Relaxed structures from a DFT study of the etch step (*O)3Si(SH) + HCl(g) → (*O)2SiCl(SH) + *OH (HCl breaking the Si-O back bond) on α-cristobalite SiO2(101) with 4.9 single silanols per nm²

They can include metastable forms, forms that only their symmetry keeps from distorting, and reference structures, such as a clean host or a free molecule. Many lattices were held, and may come from another functional. Learned potentials proposed many of the starting structures, and made any amorphous part.

A slab (1 Cl, 17 H, 63 O, 1 S and 32 Si atoms), relaxed in r2SCAN+rVV10 with the first 40 atoms held:
114
Lattice="12.8567 0 0 -2.0524 12.6918 0 0 0 22.5" pbc="T T F"
H 7.08 2.814 6
H 3.353 5.987 6
H -0.375 9.16 6
H 8.755 12.333 6
H 1.73 0.184 6.474
H 10.859 3.357 6.474
H 7.132 6.53 6.474
H 3.405 9.703 6.474
O 5.86 1.102 7.332
O 2.133 4.275 7.332
O 11.262 7.448 7.332
O 7.535 10.621 7.332
Si 6.589 2.542 7.355
Si 2.862 5.715 7.355
Si -0.866 8.888 7.355
Si 8.264 12.061 7.355
Si 2.254 0.295 7.843
O 9.267 0.518 7.774
Si 11.383 3.467 7.843
O 5.539 3.691 7.774
Si 7.656 6.64 7.843
O 1.812 6.864 7.774
Si 3.929 9.813 7.843
O 10.941 10.037 7.774
O 0 2.816 7.898
O 9.129 5.989 7.898
O 5.402 9.162 7.898
O 1.675 12.335 7.898
Si 5.232 0.017 8.345
O 2.383 1.84 8.29
Si 1.505 3.19 8.345
O 11.512 5.013 8.29
Si 10.634 6.363 8.345
O 7.785 8.186 8.29
Si 6.907 9.536 8.345
O 4.058 11.358 8.29
O 7.806 2.577 8.414
O 4.078 5.75 8.414
O 0.351 8.923 8.414
O 9.481 12.096 8.414
Si 5.382 4.894 8.844
Si 10.779 11.239 8.849
Si 9.104 1.716 8.855
O 10.406 2.675 8.863
O 6.68 5.85 8.864
Si 1.65 8.064 8.853
O 2.953 9.024 8.872
O -0.77 12.19 8.867
O 5.227 0.638 9.843
O 1.528 3.832 9.824
O 10.646 7.023 9.818
O 6.946 10.164 9.822
O 5.21 4.289 10.331
O 1.457 7.48 10.347
O 10.573 10.666 10.343
O 8.917 1.136 10.354
O 0.023 2.205 11.238
Si 6.214 9.913 11.238
Si 4.598 0.486 11.318
Si 0.833 3.607 11.259
O 9.109 5.459 11.251
Si 9.957 6.841 11.262
O 5.533 8.438 11.253
O 5.051 11.025 11.438
O 1.892 11.703 11.448
H 4.161 10.662 11.515
O 3.493 1.642 11.581
O -0.169 4.835 11.568
O 8.979 8.081 11.587
Si 9.413 1.429 11.866
Si 5.685 4.503 11.86
Si 1.947 7.679 11.88
Si 11.07 10.903 11.865
O 9.598 3.018 12.112
O 7.153 3.873 12.142
O 3.415 7.049 12.098
O -0.31 10.278 12.055
O 10.851 0.761 12.153
O 2.079 9.252 12.242
O -1.653 12.473 12.217
Si 8.695 4.336 12.344
O 5.811 6.053 12.254
O 5.746 0.713 12.43
Si 12.403 1.142 12.373
O 1.978 3.61 12.406
O 11.125 6.814 12.386
Si 4.963 7.42 12.384
O 7.374 10.057 12.359
Si 1.217 10.609 12.45
Si 3.319 2.771 12.744
Si -0.41 5.943 12.727
Si 8.702 9.206 12.727
O 4.617 3.737 12.797
O 0.874 6.925 12.831
O 10 10.172 12.837
O 8.345 0.796 12.899
Si 6.891 0.587 13.546
O -0.214 1.806 13.841
O 8.908 4.921 13.846
O 5.104 8.062 13.861
O 1.261 11.124 13.982
O -0.774 5.207 14.135
O 8.327 8.498 14.144
H 0.657 1.666 14.237
O 3.059 2.115 14.204
H 9.818 4.908 14.177
H 5.995 8.262 14.176
H -0.341 4.367 14.326
H 6.607 3.025 14.401
H 8.819 7.716 14.41
H 2.121 11.152 14.417
Cl 4.708 11.466 14.494
H 3.844 1.883 14.719
S 6.507 1.916 15.154

A slab (1 Cl, 17 H, 63 O, 1 S and 32 Si atoms), relaxed in r2SCAN+rVV10 with the first 40 atoms held:
114
Lattice="12.8567 0 0 -2.0524 12.6918 0 0 0 22.5" pbc="T T F"
H 7.08 2.814 6
H 3.353 5.987 6
H -0.375 9.16 6
H 8.755 12.333 6
H 1.73 0.184 6.474
H 10.859 3.357 6.474
H 7.132 6.53 6.474
H 3.405 9.703 6.474
O 5.86 1.102 7.332
O 2.133 4.275 7.332
O 11.262 7.448 7.332
O 7.535 10.621 7.332
Si 6.589 2.542 7.355
Si 2.862 5.715 7.355
Si -0.866 8.888 7.355
Si 8.264 12.061 7.355
Si 2.254 0.294 7.843
O 9.266 0.518 7.774
Si 11.383 3.467 7.843
O 5.539 3.691 7.774
Si 7.656 6.64 7.843
O 1.812 6.864 7.774
Si 3.929 9.813 7.843
O 10.942 10.037 7.774
O 0 2.816 7.898
O 9.129 5.989 7.898
O 5.402 9.162 7.898
O 1.675 12.335 7.898
Si 5.232 0.017 8.345
O 2.383 1.84 8.29
Si 1.505 3.19 8.345
O 11.512 5.013 8.29
Si 10.634 6.363 8.345
O 7.785 8.186 8.29
Si 6.907 9.536 8.345
O 4.058 11.358 8.29
O 7.806 2.577 8.414
O 4.078 5.75 8.414
O 0.351 8.923 8.414
O 9.48 12.096 8.414
Si 5.382 4.895 8.843
Si 9.104 1.717 8.852
O 10.407 2.669 8.869
O 6.679 5.853 8.862
Si 1.651 8.065 8.854
O 2.953 9.023 8.863
Si 10.78 11.238 8.852
O -0.772 12.193 8.865
O 5.257 0.637 9.845
O 1.519 3.848 9.817
O 10.639 7.038 9.812
O 6.975 10.155 9.822
O 5.225 4.287 10.329
O 1.465 7.484 10.349
O 10.576 10.674 10.349
O 8.888 1.112 10.351
H 5.446 12.063 10.771
O -0.023 2.279 11.246
Si 6.217 10.057 11.246
Si 4.57 0.545 11.308
Si 0.81 3.667 11.251
O 9.049 5.549 11.259
Si 9.932 6.907 11.252
O 5.2 11.316 11.333
O 5.374 8.685 11.36
O 1.754 11.825 11.431
O 3.542 1.782 11.526
O -0.177 4.913 11.54
O 8.98 8.171 11.559
Si 9.381 1.495 11.86
Si 5.661 4.617 11.851
Si 1.919 7.747 11.885
Si 11.05 10.953 11.875
O 9.54 3.091 12.007
O 5.788 6.199 12.098
O -0.343 10.335 12.119
O 10.813 0.839 12.178
O 7.111 3.99 12.219
O 3.377 7.123 12.171
O 2.033 9.323 12.195
O -1.693 12.535 12.176
Si 8.671 4.411 12.347
O 5.715 0.744 12.431
Si 12.375 1.203 12.374
O 1.948 3.671 12.403
O 11.091 6.866 12.382
Si 4.921 7.533 12.41
O 7.366 10.115 12.385
Si 1.199 10.683 12.446
Si 3.32 2.872 12.718
Si -0.434 6.007 12.711
Si 8.694 9.262 12.731
O 4.571 3.901 12.807
O 0.834 7.002 12.834
O 8.302 0.908 12.905
O 9.976 10.243 12.855
Si 6.857 0.619 13.55
O -0.223 1.838 13.85
O 8.969 4.933 13.853
O 5.137 8.017 13.937
O 1.316 11.18 13.982
H 9.9 4.955 14.126
O -0.808 5.253 14.109
O 8.324 8.524 14.134
H 0.663 1.719 14.219
O 3.072 2.167 14.157
H 6.041 8.216 14.215
H -0.326 4.451 14.338
H 6.53 3.033 14.417
H 8.881 7.803 14.442
H 2.191 11.162 14.385
Cl 4.746 11.471 14.443
H 3.858 1.906 14.66
S 6.435 1.921 15.169
